Relaxed surfaces of Sr2Pb (Fm-3m)

Miller indices refer to the conventional cell with roughly a = 8.1 Å. A slab's termination, or an adsorbate's site, needn't be the most stable one. Unless it was free, the lattice is the bulk crystal's, which may come from another functional.

A (111) slab (3 Pb and 6 Sr atoms), relaxed in r2SCAN:
9
Lattice="5.6991 0 0 -2.8496 4.9356 0 0 0 27.0333" pbc="T T F"
Sr 2.85 1.645 7.737
Pb 0 0 8.824
Sr 0 3.29 10.029
Sr 0 0 12.352
Pb 0 3.29 13.517
Sr 2.85 1.645 14.681
Sr 0 3.29 17.004
Pb 2.85 1.645 18.21
Sr 0 0 19.296

A (110) slab (10 Pb and 20 Sr atoms), relaxed in r2SCAN:
30
Lattice="5.6991 0 0 0 16.1195 0 0 0 29.6478" pbc="T T F"
Pb 0 0.054 7.825
Sr 2.85 14.218 7.771
Sr 2.85 1.997 7.852
Sr 0 5.825 10.549
Sr 0 10.298 10.466
Pb 2.85 12.15 10.519
Sr 0 14.192 10.602
Sr 0 1.952 10.68
Pb 2.85 3.983 10.657
Pb 0 8.049 13.197
Sr 2.85 10.092 13.264
Sr 2.85 6.047 13.391
Sr 2.85 14.141 13.403
Pb 0 0.03 13.527
Sr 2.85 2.016 13.541
Sr 0 10.073 16.107
Pb 2.85 12.06 16.121
Sr 0 14.069 16.245
Sr 0 6.043 16.257
Sr 0 1.998 16.384
Pb 2.85 4.041 16.451
Pb 0 8.106 18.991
Sr 2.85 10.137 18.968
Sr 2.85 14.017 19.045
Sr 2.85 6.265 19.099
Pb 0 16.059 19.129
Sr 2.85 1.791 19.182
Sr 0 10.093 21.796
Pb 2.85 12.035 21.823
Sr 0 13.991 21.877

A (331) slab (8 Pb and 16 Sr atoms), relaxed in r2SCAN:
24
Lattice="5.6991 0 0 2.8496 12.4209 0 0 0 29.2678" pbc="T T F"
Sr 2.85 2.145 7.739
Pb 5.699 0.187 8.203
Sr 5.699 10.821 8.622
Sr 5.699 6.399 9.597
Pb 2.85 4.604 10.062
Sr 5.699 2.603 10.557
Sr 2.85 11.148 11.376
Pb 5.699 9.156 11.743
Sr 2.85 7.21 12.285
Sr 2.85 3.26 13.271
Pb 5.699 1.275 13.767
Sr 5.699 11.766 14.191
Sr 5.699 7.846 15.077
Pb 2.85 5.916 15.5
Sr 5.699 3.931 15.996
Sr 2.85 12.402 16.982
Pb 5.699 10.456 17.525
Sr 2.85 8.464 17.891
Sr 2.85 4.588 18.711
Pb 5.699 2.587 19.205
Sr 2.85 0.792 19.671
Sr 5.699 8.791 20.646
Pb 2.85 7.004 21.064
Sr 5.699 5.046 21.528
